Relaxed structures: Fd-3m LaRu2(100) on P212121 As2O5(100)

5 cells of LaRu2(100) on 2 of As2O5(100), with [01-3] along [011]; the film is strained by +1.1% and −1.0% in the plane and +0.1% along its normal. The learned potential PET-MAD placed the film on the substrate, for up to three pairs of terminations. DFT then relaxed up to 6 Å on each side of the interface, with the rest of the substrate held and the rest of the film rigid, and the same atoms of each slab alone.

The strained slab of Fd-3m LaRu2(100) alone (35 La and 70 Ru atoms), relaxed in r2SCAN+rVV10:
105
Lattice="8.477 8.6553 0 -8.477 8.6553 0 0 0 25.6" pbc="T T F"
La -2.459 14.541 6.321
La -0.187 6.281 6.818
La 1.393 2.295 6.94
La -5.672 6.717 6.891
La 4.74 10.042 6.927
Ru -3.391 3.744 8.016
Ru 1.944 5.087 7.952
Ru 4.21 6.424 7.961
Ru 6.883 7.449 8.04
Ru -7.555 8.047 8.033
Ru -2.048 9.467 8.007
Ru 0.243 10.459 8.022
Ru -0.86 4.07 8.099
Ru 2.473 11.466 8.068
Ru -4.572 8.984 8.171
La -4.087 11.903 8.615
La 0.264 13.456 8.698
La 2.09 8.279 8.772
La -2.947 6.49 9.026
La -1.134 1.447 9.197
Ru -6.482 9.682 9.724
Ru -2.376 13.973 9.663
Ru 1.207 3.49 9.804
Ru 0.135 5.965 9.789
Ru 5.015 8.075 9.756
Ru -0.732 8.406 9.76
Ru 4.253 10.516 9.819
Ru -1.536 11.364 9.755
Ru 3.228 13.153 9.77
Ru -5.893 7.067 9.85
La 3.159 5.709 10.789
La -2.041 3.998 10.919
La -3.601 9.245 10.869
La 1.314 10.822 10.858
La -0.314 16.055 10.868
Ru 0.976 7.814 11.745
Ru 3.574 8.695 11.728
Ru -5.785 11.365 11.677
Ru -3.189 12.268 11.716
Ru 1.839 13.847 11.677
Ru -4.197 6.139 11.83
Ru -1.521 7.061 11.809
Ru -0.801 13.057 11.764
Ru 0.251 1.834 11.876
Ru 6 9.579 11.871
La 0.57 4.833 12.758
La 5.656 6.564 12.758
La -6.212 8.295 12.758
La -1.126 10.026 12.758
La 3.961 11.757 12.758
Ru -2.434 5.298 13.65
Ru 2.652 7.029 13.65
Ru 7.738 8.76 13.65
Ru -4.13 10.491 13.65
Ru 0.957 12.222 13.65
Ru -1.511 2.632 13.656
Ru 3.575 4.364 13.656
Ru -3.206 7.826 13.656
Ru 1.88 9.557 13.656
Ru 0.185 14.75 13.656
La 1.416 2.233 14.697
La -5.365 5.695 14.697
La -0.279 7.426 14.697
La 4.807 9.157 14.697
La -1.974 12.619 14.697
Ru -3.161 3.571 15.634
Ru -0.807 4.352 15.627
Ru 1.926 5.302 15.634
Ru 4.279 6.083 15.627
Ru -7.589 7.814 15.627
Ru -4.856 8.764 15.634
Ru -2.503 9.545 15.627
Ru 0.23 10.495 15.634
Ru 2.583 11.276 15.627
Ru -1.465 15.688 15.634
La -1.137 1.366 16.521
La -2.833 6.559 16.521
La 2.253 8.29 16.521
La -4.528 11.752 16.521
La 0.558 13.484 16.521
Ru 0.926 3.69 17.577
Ru 0.196 5.966 17.583
Ru -5.856 7.152 17.577
Ru 5.282 7.698 17.583
Ru -0.77 8.883 17.577
Ru -6.586 9.429 17.583
Ru 4.317 10.614 17.577
Ru -1.5 11.16 17.583
Ru 3.586 12.891 17.583
Ru -2.465 14.076 17.577
Ru 0.052 1.761 18.995
La -1.977 3.965 19.016
La 3.109 5.696 19.016
Ru -4.067 6.142 19.001
Ru -1.644 6.954 18.995
Ru 1.019 7.873 19.001
Ru 3.442 8.685 18.995
La -3.673 9.158 19.016
Ru 6.105 9.604 19.001
La 1.413 10.889 19.016
Ru -5.762 11.335 19.001
Ru -3.339 12.147 18.995
Ru -0.676 13.066 19.001
Ru 1.747 13.878 18.995
La -0.282 16.083 19.016

The interface (64 As, 35 La, 160 O and 70 Ru atoms), relaxed in r2SCAN+rVV10:
329
Lattice="8.477 8.6553 0 -8.477 8.6553 0 0 0 48" pbc="T T F"
O -1.017 2.212 7.4
O -1.017 10.867 7.4
O -4.126 9.823 8.347
O 4.351 9.823 8.347
O -6.885 9.891 8.295
O 1.593 9.891 8.295
O -6.589 8.498 8.495
O 1.888 8.498 8.495
As -0.155 1.661 8.635
As -0.155 10.317 8.635
As -2.916 5.019 8.667
As -2.916 13.674 8.667
O -4.193 12.564 9.263
O 4.284 12.564 9.263
O -0.463 8.764 9.36
O 8.014 8.764 9.36
O -3.506 6.494 9.621
O 4.971 6.494 9.621
As -4.002 10.846 9.572
As 4.475 10.846 9.572
O -1.595 4.634 9.743
O -1.595 13.29 9.743
O 0.086 2.736 9.967
As -7.449 7.979 9.994
As 1.028 7.979 9.994
O 0.086 11.391 9.967
O -6.197 6.628 10.248
O 2.28 6.628 10.248
O -2.397 10.742 10.233
O 6.08 10.742 10.233
O -0.153 6.819 10.579
O -0.153 15.474 10.579
As -4.595 6.777 10.87
As 3.882 6.777 10.87
O -5.177 10.807 10.854
O 3.3 10.807 10.854
As -1.333 3.337 10.958
As -1.333 11.992 10.958
O -4.367 8.427 11.217
O 4.11 8.427 11.217
O -7.048 9.053 11.238
O 1.429 9.053 11.238
O -0.047 4.377 11.833
O -0.047 13.032 11.833
O -2.7 3.91 12.003
O -2.701 12.565 12.003
As -0.275 6.02 12.086
As -5.506 9.556 12.107
As 2.971 9.556 12.107
As -0.275 14.675 12.086
O -0.953 2.022 12.185
O -4.457 5.786 12.227
O 4.021 5.786 12.227
O -0.953 10.678 12.185
O -1.886 6.431 12.442
O -1.885 15.087 12.442
O 1.916 2.174 12.912
O 1.916 10.83 12.912
O -4.03 10.095 13.025
O 4.447 10.095 13.025
O 0.958 6.446 13.129
O 0.958 15.101 13.129
As -2.955 5.154 13.242
As -2.955 13.81 13.242
As 0.282 1.867 13.304
As 0.282 10.522 13.304
O -5.79 8.304 13.382
O 2.687 8.304 13.382
O 0.039 0.206 13.584
O 0.039 8.861 13.584
O -4.2 12.777 14.067
O 4.277 12.777 14.067
O -1.555 4.696 14.276
O -1.555 13.351 14.276
As -7.186 7.803 14.395
As 1.29 7.803 14.395
As -3.958 11.111 14.366
As 4.519 11.111 14.366
O -3.315 6.545 14.452
O 5.162 6.545 14.452
O 0.182 2.88 14.636
O 0.183 11.535 14.636
O -2.326 10.832 14.786
O 6.151 10.832 14.786
O -6.151 6.505 15.183
O 2.326 6.505 15.183
O -0.182 7.207 15.333
O -0.182 15.863 15.333
O -5.162 10.872 15.517
O 3.315 10.872 15.517
As -1.29 3.476 15.574
As -4.519 6.784 15.603
As 3.958 6.784 15.603
As -1.291 12.131 15.574
O -6.922 9.024 15.692
O 1.555 9.024 15.692
O -4.277 8.449 15.901
O 4.2 8.449 15.901
O -0.039 4.534 16.385
O -0.039 13.189 16.385
O -2.683 3.959 16.594
O -2.683 12.614 16.594
As -0.28 6.199 16.683
As -5.529 9.507 16.712
As 2.948 9.507 16.712
As -0.28 14.855 16.683
O -0.924 2.111 16.77
O -0.924 10.766 16.77
O -4.421 5.776 16.953
O 4.056 5.776 16.953
O -1.912 6.478 17.103
O -1.912 15.134 17.103
O 1.912 2.151 17.5
O 1.912 10.806 17.5
O -4.056 10.103 17.65
O 4.421 10.103 17.65
O 0.924 6.438 17.834
O 0.924 15.094 17.834
As 0.28 1.872 17.92
As -2.948 5.18 17.892
As 0.28 10.527 17.92
As -2.948 13.835 17.892
O -5.794 8.287 18.01
O 2.683 8.287 18.01
O 0.039 0.206 18.219
O 0.039 8.861 18.219
O -4.2 12.777 18.702
O 4.277 12.777 18.702
O -1.555 4.696 18.911
O -1.555 13.351 18.911
As -7.186 7.803 19.03
As 1.29 7.803 19.03
As -3.958 11.111 19.001
As 4.519 11.111 19.001
O -3.315 6.545 19.087
O 5.162 6.545 19.087
O 0.182 2.88 19.271
O 0.183 11.535 19.271
O -2.326 10.832 19.421
O 6.151 10.832 19.421
O -6.151 6.505 19.818
O 2.326 6.505 19.818
O -0.182 7.207 19.968
O -0.182 15.863 19.968
As -1.29 3.476 20.209
As -4.519 6.784 20.238
As 3.958 6.784 20.238
O -5.162 10.872 20.152
O 3.315 10.872 20.152
As -1.291 12.131 20.209
O -6.922 9.024 20.328
O 1.555 9.024 20.328
O -4.277 8.449 20.536
O 4.2 8.449 20.536
O -0.022 4.543 20.981
O -0.062 13.2 21.027
O -2.685 3.971 21.202
O -2.712 12.655 21.181
As -0.25 6.196 21.308
As 2.941 9.502 21.349
As -0.293 14.864 21.31
As -5.529 9.488 21.35
O -0.932 2.139 21.508
O -0.995 10.805 21.467
O -4.394 5.793 21.606
O 4.037 5.798 21.584
O -1.873 6.482 21.749
O -1.918 15.165 21.747
O 1.911 2.149 22.142
O 1.835 10.816 22.07
O -4.054 10.137 22.346
O 4.365 10.161 22.292
O 0.988 6.411 22.434
O 0.906 15.076 22.448
As -2.9 5.169 22.509
As 0.255 10.422 22.508
As -2.973 13.864 22.467
As 0.309 1.795 22.578
O -5.78 8.293 22.651
O 2.687 8.322 22.698
O -0.001 8.77 22.73
O 0.074 0.164 22.946
O -4.217 12.823 23.283
O -1.389 4.593 23.368
O -3.992 4.079 23.466
O -1.564 13.305 23.464
O 5.136 6.526 23.725
As -7.12 7.691 23.718
As 1.27 7.77 23.659
As 4.333 11.035 23.739
As -4.149 11.169 23.665
O -3.23 6.448 23.794
O 0.062 11.272 23.987
O 0.211 2.641 24.057
O -6.031 6.344 24.278
O -0.321 7.054 24.458
O -2.624 10.974 24.518
O 2.326 6.451 24.56
O 5.666 10.477 24.6
O 2.892 10.969 24.572
O -0.108 15.665 24.644
As -1.274 12.176 24.73
As -1.116 3.603 24.786
O -5.242 10.973 24.875
As 3.998 6.441 24.983
As -4.468 6.495 24.955
O 1.368 8.845 24.984
O -6.767 8.769 25.082
O -4.25 8.073 25.612
O 0.315 4.675 25.716
As -0.462 6.22 25.898
O 4.162 7.878 25.879
O 4.218 5.108 26.006
O -4.631 5.409 26.228
O -2.046 5.849 26.205
As -0.366 15.559 26.333
As 2.524 11.586 26.408
O 6.433 6.777 26.468
As -5.808 8.429 26.616
La 6.042 9.36 26.715
O 0.473 14.183 26.823
La 2.131 8.41 27.026
La -4.309 11.434 26.991
O -0.157 17.049 27.168
O 0.103 7.073 27.274
O -1.416 2.857 27.477
Ru 0.477 3.561 27.691
Ru -1.262 8.82 27.735
O -2.136 10.628 27.692
La -3.104 4.595 27.912
Ru 5.337 5.472 27.909
Ru -6.089 6.346 27.907
La -0.112 12.043 27.913
Ru 3.61 10.765 28.213
Ru -2.441 7.758 29.416
La -7.434 9.059 29.361
Ru -0.95 2.665 29.473
Ru 1.861 3.258 29.485
Ru 3.961 4.495 29.618
Ru -4.642 7.029 29.591
Ru -1.62 13.814 29.579
Ru 0.631 14.811 29.634
Ru 0.054 8.984 29.699
La 0.006 5.758 29.791
Ru 5.268 10.133 29.809
Ru 2.468 9.463 29.932
La -2.474 10.764 30.208
La 4.826 7.374 30.273
La 2.917 12.59 30.485
Ru -2.358 3.609 31.249
Ru -3.287 5.814 31.248
Ru -4.469 8.705 31.305
Ru -5.179 11.082 31.31
Ru 2.588 5.328 31.376
Ru 1.805 7.723 31.407
Ru 6.989 9.52 31.375
Ru 0.508 10.57 31.379
Ru 0.067 12.959 31.375
Ru -0.739 15.743 31.386
La -6.357 6.604 32.34
La -1.36 8.078 32.324
La 0.511 3.018 32.361
La -2.931 13.39 32.405
La 3.856 9.96 32.477
Ru -4.204 4.326 33.337
Ru -1.74 5.111 33.341
Ru 0.882 6.057 33.337
Ru 3.346 6.842 33.341
Ru 5.968 7.788 33.337
Ru -5.899 9.519 33.337
Ru -3.436 10.304 33.341
Ru -0.813 11.25 33.337
Ru 1.65 12.035 33.341
Ru -0.045 17.228 33.341
La 2.956 3.852 34.349
La -3.825 7.314 34.349
La 1.261 9.046 34.349
La 6.347 10.777 34.349
La -0.434 14.239 34.349
Ru 0.874 1.656 35.242
Ru -0.049 4.322 35.248
Ru 5.037 6.053 35.248
Ru -0.821 6.849 35.242
Ru -6.831 7.784 35.248
Ru 4.265 8.581 35.242
Ru -1.745 9.515 35.248
Ru 3.342 11.246 35.248
Ru -2.517 12.043 35.242
Ru 2.57 13.774 35.242
La -2.986 4.711 36.24
La 2.1 6.442 36.24
La 7.186 8.173 36.24
La -4.681 9.904 36.24
La 0.405 11.635 36.24
Ru -0.653 2.621 37.145
Ru -2.349 7.814 37.145
Ru 2.737 9.545 37.145
Ru -4.044 13.008 37.145
Ru 1.042 14.739 37.145
Ru 1.684 3.412 37.222
Ru -5.097 6.875 37.222
Ru -0.011 8.605 37.222
Ru 5.075 10.337 37.222
Ru -1.706 13.799 37.222
La -0.44 5.579 38.256
La 4.646 7.31 38.256
La -7.221 9.041 38.256
La -2.135 10.772 38.256
La 2.951 12.503 38.256
Ru -2.414 3.294 39.057
Ru 2.672 5.025 39.057
Ru -3.377 6.184 39.062
Ru 1.709 7.915 39.062
Ru -4.109 8.487 39.057
Ru 6.795 9.646 39.062
Ru 0.977 10.218 39.057
Ru -5.073 11.377 39.062
Ru 0.014 13.108 39.062
Ru -0.718 15.411 39.057
La 0.523 3.026 40.32
La -6.258 6.489 40.32
La -1.172 8.22 40.32
La 3.914 9.951 40.32
La -2.868 13.413 40.32
Ru -3.848 4.423 40.56
Ru 1.238 6.154 40.56
Ru 6.325 7.885 40.56
Ru -5.543 9.616 40.56
Ru -0.457 11.347 40.56

The strained slab of Fd-3m LaRu2(100) alone (35 La and 70 Ru atoms), relaxed in r2SCAN+rVV10:
105
Lattice="8.477 8.6553 0 -8.477 8.6553 0 0 0 25.92" pbc="T T F"
Ru 4.998 6.434 6.619
La 6.334 8.399 6.615
Ru -1.818 9.673 6.61
La -4.038 10.249 6.661
Ru 3.339 12.025 6.667
La -2.972 4.59 6.786
La 2.615 6.984 6.768
Ru 0.505 2.939 7.012
La 0.299 11.855 6.954
Ru 2.539 14.407 7.123
Ru 0.263 8.81 8.142
Ru 2.486 9.63 8.118
Ru 4.802 10.367 8.221
Ru 0.493 14.633 8.228
Ru -1.348 2.42 8.296
Ru -4.396 7.046 8.328
Ru -2.171 7.857 8.294
Ru -3.996 13.061 8.292
Ru -1.728 13.923 8.276
Ru 2.254 3.623 8.377
La -7.181 9.072 8.739
La -0.274 5.622 8.973
La -2.04 10.875 9.306
La 3.017 12.605 9.347
La 4.704 7.457 9.418
Ru 1.766 7.74 10.03
Ru -2.446 3.568 10.118
Ru 2.495 5.386 10.101
Ru -4.24 8.749 10.062
Ru 6.967 9.428 10.093
Ru 0.832 10.459 10.094
Ru -5.058 11.045 10.107
Ru 0.16 12.924 10.143
Ru -0.748 15.731 10.104
Ru -3.196 5.924 10.159
La 0.49 2.999 11.137
La -6.292 6.585 11.14
La -1.152 8.191 11.159
La 3.848 9.979 11.206
La -2.881 13.412 11.205
Ru -4.11 4.359 12.129
Ru -1.646 5.144 12.134
Ru 0.976 6.09 12.129
Ru 3.44 6.875 12.134
Ru 6.062 7.821 12.129
Ru -8.428 8.606 12.134
Ru -5.806 9.552 12.129
Ru -3.342 10.337 12.134
Ru -0.719 11.283 12.129
Ru 1.744 12.068 12.134
La -2.036 2.154 13.142
La 3.05 3.885 13.142
La -3.731 7.347 13.142
La 1.355 9.078 13.142
La -0.34 14.271 13.142
Ru 0.968 1.689 14.034
Ru 0.045 4.354 14.04
Ru 5.131 6.086 14.04
Ru -0.727 6.882 14.034
Ru -6.737 7.817 14.04
Ru 4.359 8.613 14.034
Ru -1.651 9.548 14.04
Ru 3.436 11.279 14.04
Ru -2.423 12.075 14.034
Ru 2.664 13.806 14.034
La -2.892 4.743 15.033
La 2.194 6.474 15.033
La 7.28 8.206 15.033
La -4.588 9.937 15.033
La 0.499 11.668 15.033
Ru -0.56 2.654 15.938
Ru -2.255 7.847 15.938
Ru 2.831 9.578 15.938
Ru -3.95 13.04 15.938
Ru 1.136 14.771 15.938
Ru 1.778 3.445 16.015
Ru -5.003 6.907 16.015
Ru 0.083 8.638 16.015
Ru 5.169 10.369 16.015
Ru -1.613 13.831 16.015
La -0.346 5.612 17.049
La 4.74 7.343 17.049
La -7.127 9.074 17.049
La -2.041 10.805 17.049
La 3.045 12.536 17.049
Ru -2.32 3.326 17.85
Ru 2.766 5.058 17.85
Ru -4.015 8.52 17.85
Ru 1.071 10.251 17.85
Ru -0.624 15.444 17.85
Ru -3.283 6.216 17.854
Ru 1.803 7.947 17.854
Ru 6.889 9.679 17.854
Ru -4.979 11.41 17.854
Ru 0.108 13.141 17.854
La 0.617 3.059 19.112
La -6.164 6.521 19.112
La -1.078 8.252 19.112
La 4.008 9.983 19.112
La -2.774 13.445 19.112
Ru -3.754 4.456 19.353
Ru 1.332 6.187 19.353
Ru 6.419 7.918 19.353
Ru -5.449 9.649 19.353
Ru -0.363 11.38 19.353

The strained slab of Fd-3m LaRu2(100) alone (35 La and 70 Ru atoms), relaxed in r2SCAN+rVV10:
105
Lattice="8.477 8.6553 0 -8.477 8.6553 0 0 0 25.6" pbc="T T F"
La -0.474 5.121 6.667
La -5.559 6.853 6.668
La 6.308 8.584 6.668
La 1.22 10.314 6.668
La -3.866 12.044 6.668
Ru 0.052 2.067 6.822
Ru -2.357 2.901 6.788
Ru 4.418 6.365 6.79
Ru 1.749 7.261 6.823
Ru -0.657 8.089 6.787
Ru -3.33 8.987 6.823
Ru -5.738 9.822 6.786
Ru 3.43 12.458 6.822
Ru 1.023 13.291 6.791
Ru -1.654 14.189 6.823
Ru 1.792 3.115 8.193
Ru -3.298 4.846 8.192
Ru 2.47 5.367 8.196
Ru -2.614 7.096 8.196
Ru 3.486 8.32 8.198
Ru -7.697 8.834 8.19
Ru -1.598 10.045 8.196
Ru 4.169 10.57 8.188
Ru -0.922 12.297 8.194
Ru 0.093 15.241 8.196
La -1.255 2.505 9.316
La 5.523 5.967 9.318
La 0.44 7.697 9.318
La -4.644 9.428 9.317
La 2.133 12.892 9.317
Ru 3.517 3.753 10.138
Ru 0.756 4.721 10.133
Ru -1.568 5.485 10.137
Ru -4.33 6.452 10.133
Ru -6.654 7.215 10.136
Ru 7.537 8.181 10.132
Ru 5.213 8.946 10.136
Ru 2.451 9.912 10.132
Ru 0.127 10.677 10.137
Ru -2.635 11.646 10.133
La 1.28 1.642 11.183
La 2.975 6.837 11.186
La -2.11 8.568 11.186
La 4.67 12.029 11.183
La -0.416 13.761 11.185
Ru -0.804 3.843 12.18
Ru -0.033 6.371 12.187
Ru 5.977 7.306 12.18
Ru -5.119 8.102 12.187
Ru 0.891 9.037 12.18
Ru 6.749 9.833 12.187
Ru -4.195 10.768 12.18
Ru 1.663 11.564 12.187
Ru -3.423 13.295 12.187
Ru 2.586 14.23 12.18
La 2.125 4.241 13.202
La -2.961 5.972 13.202
La 3.82 9.434 13.202
La -1.266 11.165 13.202
La 0.429 16.358 13.202
Ru 0.023 2.07 14.046
Ru -2.535 2.94 14.038
Ru 4.247 6.402 14.038
Ru 1.718 7.264 14.046
Ru -0.84 8.133 14.038
Ru -3.368 8.995 14.046
Ru -5.926 9.864 14.038
Ru 3.414 12.457 14.046
Ru 0.856 13.326 14.038
Ru -1.673 14.188 14.046
La -0.413 5.102 15.008
La -5.499 6.833 15.008
La 6.369 8.565 15.008
La 1.282 10.296 15.008
La -3.804 12.027 15.008
Ru 1.692 2.877 16.091
Ru -3.394 4.608 16.091
Ru 2.571 5.587 16.089
Ru -2.515 7.318 16.089
Ru 3.387 8.07 16.091
Ru -7.602 9.049 16.089
Ru -1.699 9.801 16.091
Ru 4.266 10.78 16.089
Ru -0.82 12.511 16.089
Ru -0.003 14.994 16.091
La -1.262 2.5 16.888
La 5.519 5.962 16.888
La 0.433 7.693 16.888
La -4.653 9.424 16.888
La 2.128 12.886 16.888
Ru 3.493 3.749 17.766
Ru 0.767 4.706 17.77
Ru -1.593 5.48 17.766
Ru -4.319 6.437 17.77
Ru -6.679 7.212 17.766
Ru 7.549 8.168 17.77
Ru 5.188 8.943 17.766
Ru 2.463 9.899 17.77
Ru 0.102 10.674 17.766
Ru -2.624 11.63 17.77
La 1.274 1.619 18.805
La 2.97 6.812 18.805
La -2.117 8.543 18.805
La 4.665 12.005 18.805
La -0.421 13.736 18.805
